Relaxed structures: P6/mmm YSi2(10-10) on R-3m NaRhO2(10-14)

5 cells of YSi2(10-10) on 4 of NaRhO2(10-14), with [2-42-3] along [4-40-1]; the film is strained by −1.3% and −3.3% in the plane and +3.4% along its normal. The learned potential PET-MAD placed the film on the substrate, for up to three pairs of terminations. DFT then relaxed up to 6 Å on each side of the interface, with the rest of the substrate held and the rest of the film rigid, and the same atoms of each slab alone.

The interface (36 Na, 72 O, 36 Rh, 40 Si and 20 Y atoms), relaxed in r2SCAN+rVV10:
204
Lattice="6.2216 6.1989 0 -6.2216 6.1989 0 0 0 46.08" pbc="T T F"
Na -3.113 6.116 6.549
Na -0.003 6.116 6.549
Na 3.108 6.116 6.549
Na -0.002 12.315 6.549
O -1.561 1.681 6.585
O 1.55 1.681 6.585
O -1.561 7.88 6.585
O 1.55 7.88 6.585
Rh -0.007 2.977 6.713
Rh -3.118 9.176 6.713
Rh -0.007 9.176 6.713
Rh 3.104 9.176 6.713
O -1.562 4.363 6.802
O 1.549 4.363 6.802
O -1.562 10.562 6.802
O 1.549 10.562 6.802
O -3.113 3.203 8.7
O -0.002 3.203 8.7
O 3.108 3.203 8.7
O -0.002 9.402 8.7
Rh -1.559 4.56 8.859
Rh 1.552 4.56 8.859
Na -4.669 7.625 8.855
Na -1.558 7.625 8.855
Na 1.553 7.625 8.855
Na 4.664 7.625 8.855
Rh -1.559 10.759 8.859
Rh 1.552 10.759 8.859
O -3.114 5.905 8.984
O -0.003 5.905 8.984
O 3.108 5.905 8.984
O -0.003 12.104 8.984
O -4.667 4.761 10.936
O -1.556 4.761 10.936
O 1.555 4.761 10.936
O 4.665 4.761 10.936
Rh -3.112 6.125 11.045
Rh -0.001 6.125 11.045
Rh 3.11 6.125 11.045
Rh -0.001 12.323 11.045
Na -0.001 3.026 11.055
Na -3.111 9.225 11.055
Na -0.001 9.225 11.055
Na 3.11 9.225 11.055
O -4.666 7.489 11.171
O -1.555 7.489 11.171
O 1.555 7.489 11.171
O 4.666 7.489 11.171
O 0 0.134 13.095
O -3.111 6.333 13.095
O 0 6.333 13.095
O 3.111 6.333 13.095
Na -1.555 4.592 13.231
Na 1.555 4.592 13.231
Rh -4.666 7.692 13.231
Rh -1.555 7.692 13.231
Rh 1.555 7.692 13.231
Rh 4.666 7.692 13.231
Na -1.555 10.791 13.231
Na 1.555 10.791 13.231
O 0 2.852 13.366
O -3.111 9.05 13.366
O 0 9.05 13.366
O 3.111 9.05 13.366
O -1.555 1.695 15.29
O 1.555 1.695 15.29
O -1.555 7.894 15.29
O 1.555 7.894 15.29
Rh 0 3.054 15.426
Na -3.111 6.153 15.426
Na 0 6.153 15.426
Na 3.111 6.153 15.426
Rh -3.111 9.253 15.426
Rh 0 9.253 15.426
Rh 3.111 9.253 15.426
Na 0 12.352 15.426
O -1.555 4.413 15.562
O 1.555 4.413 15.562
O -1.555 10.611 15.562
O 1.555 10.611 15.562
O -3.111 3.256 17.486
O 0 3.256 17.486
O 3.111 3.256 17.486
O 0 9.455 17.486
Rh -1.555 4.615 17.622
Rh 1.555 4.615 17.622
Na -4.666 7.714 17.622
Na -1.555 7.714 17.622
Na 1.555 7.714 17.622
Na 4.666 7.714 17.622
Rh -1.555 10.814 17.622
Rh 1.555 10.814 17.622
O -3.111 5.974 17.758
O 0 5.974 17.758
O 3.111 5.974 17.758
O 0 12.173 17.758
O -4.666 4.811 19.682
O -1.555 4.81 19.678
O 1.561 4.811 19.675
O 4.673 4.811 19.675
Na 0.003 3.065 19.825
Rh -3.11 6.163 19.822
Rh 0.003 6.162 19.81
Rh 3.118 6.166 19.812
Na -3.107 9.261 19.805
Na 0.01 9.258 19.804
Na 3.11 9.261 19.823
Rh 0.005 12.365 19.823
O -1.554 7.514 19.941
O 1.563 7.518 19.945
O -4.665 7.518 19.968
O 4.672 7.524 19.96
O 0.013 0.157 21.891
O -0.004 6.339 21.861
O 3.13 6.344 21.86
O -3.106 6.355 21.895
Na -1.579 4.558 22.029
Na 1.565 4.574 22.012
Rh -4.653 7.734 22.03
Rh -1.549 7.723 22.001
Rh 1.56 7.706 22.011
Rh 4.678 7.729 22.025
Na -1.52 10.766 21.991
Na 1.569 10.778 22.047
O -3.103 9.075 22.123
O 0.023 9.056 22.12
O 0.004 2.889 22.179
O 3.106 9.068 22.169
O 1.506 7.772 24.045
O -1.545 7.869 24.02
O -1.509 1.63 24.054
O 1.618 1.705 24.068
Na -0.009 6.067 24.086
Na 3.171 6.083 24.055
Na -6.191 6.198 24.195
Na -3.03 6.161 24.267
Rh 0.028 2.974 24.45
Rh 0.017 9.13 24.374
Rh -3.072 9.218 24.372
Rh 3.098 8.985 24.481
O -1.478 10.62 24.481
O 1.588 4.431 24.566
O 1.561 10.589 24.642
O -1.638 4.2 24.676
Si -1.54 9.926 26.067
Si -4.733 4.813 26.309
Si 2.98 7.556 26.443
Si 0.476 2.106 26.519
Y 1.763 4.796 26.697
Si -0.778 6.487 26.691
Y -1.894 3.89 26.843
Y -3.292 7.42 27.752
Y 5.415 6.218 27.882
Y 0.443 8.703 27.86
Si -2.152 9.977 28.548
Si 0.367 2.788 28.734
Si -4.475 4.915 28.721
Si 2.966 7.605 28.762
Si -0.652 5.949 28.884
Si 2.303 3.183 30.038
Si -1.423 1.981 30.084
Si -2.653 5.56 30.076
Si 1.175 6.775 30.082
Si -0.231 10.55 30.057
Y 3.567 5.587 31.322
Y -5.161 6.846 31.322
Y -1.432 8.101 31.309
Y 2.29 9.352 31.323
Y -0.162 4.379 31.371
Si -1.427 1.896 32.414
Si 2.307 3.135 32.414
Si -2.671 5.615 32.414
Si 1.062 6.855 32.414
Si -0.182 10.574 32.414
Si 0.441 2.509 33.678
Si -4.536 4.988 33.678
Si -0.803 6.228 33.678
Si 2.93 7.468 33.678
Si -2.048 9.947 33.678
Y -2.048 3.752 34.79
Y 1.685 4.991 34.79
Y 5.418 6.231 34.79
Y -3.292 7.471 34.79
Y 0.441 8.711 34.79
Si 0.441 2.512 36.008
Si -4.536 4.991 36.008
Si -0.803 6.231 36.008
Si 2.93 7.471 36.008
Si -2.047 9.95 36.008
Si -1.426 1.894 37.274
Si 2.307 3.134 37.274
Si -2.67 5.613 37.274
Si 1.063 6.853 37.274
Si -0.181 10.572 37.274
Y -0.18 4.369 38.449
Y 3.553 5.609 38.449
Y -5.157 6.849 38.449
Y -1.424 8.088 38.449
Y 2.309 9.328 38.449
Si -1.427 1.886 39.562
Si 2.306 3.126 39.562
Si -2.672 5.606 39.562
Si 1.061 6.845 39.562
Si -0.183 10.565 39.562

The strained slab of P6/mmm YSi2(10-10) alone (40 Si and 20 Y atoms), relaxed in r2SCAN+rVV10:
60
Lattice="6.2216 6.1989 0 -6.2216 6.1989 0 0 0 26.88" pbc="T T F"
Si 0.47 2.474 6.954
Si -4.507 4.953 6.954
Si -0.774 6.193 6.955
Si 2.959 7.433 6.954
Si -2.018 9.912 6.955
Y -2.018 3.714 8.081
Y 1.714 4.954 8.081
Y 5.448 6.193 8.081
Y -3.263 7.433 8.081
Y 0.47 8.673 8.081
Si 0.47 2.475 9.223
Si -4.507 4.955 9.223
Si -0.774 6.195 9.223
Si 2.959 7.434 9.223
Si -2.019 9.914 9.223
Si -1.395 1.852 10.479
Si 2.337 3.092 10.479
Si -2.64 5.571 10.479
Si 1.093 6.811 10.479
Si -0.151 10.53 10.479
Y -0.152 4.332 11.684
Y 3.581 5.572 11.684
Y -5.129 6.812 11.684
Y -1.396 8.051 11.684
Y 2.337 9.291 11.684
Si -1.397 1.855 12.807
Si 2.336 3.094 12.807
Si -2.641 5.574 12.807
Si 1.092 6.814 12.807
Si -0.153 10.533 12.807
Si 0.47 2.468 14.071
Si -4.507 4.947 14.071
Si -0.774 6.187 14.071
Si 2.959 7.427 14.071
Si -2.018 9.906 14.071
Y -2.018 3.711 15.183
Y 1.715 4.95 15.183
Y 5.448 6.19 15.183
Y -3.263 7.43 15.183
Y 0.47 8.67 15.183
Si 0.471 2.471 16.401
Si -4.507 4.95 16.401
Si -0.774 6.19 16.401
Si 2.959 7.43 16.401
Si -2.018 9.909 16.401
Si -1.396 1.853 17.667
Si 2.337 3.093 17.667
Si -2.641 5.572 17.667
Si 1.093 6.812 17.667
Si -0.152 10.531 17.667
Y -0.151 4.328 18.842
Y 3.582 5.568 18.842
Y -5.128 6.808 18.842
Y -1.395 8.047 18.842
Y 2.338 9.287 18.842
Si -1.398 1.845 19.956
Si 2.335 3.085 19.956
Si -2.642 5.565 19.956
Si 1.091 6.804 19.956
Si -0.154 10.524 19.956
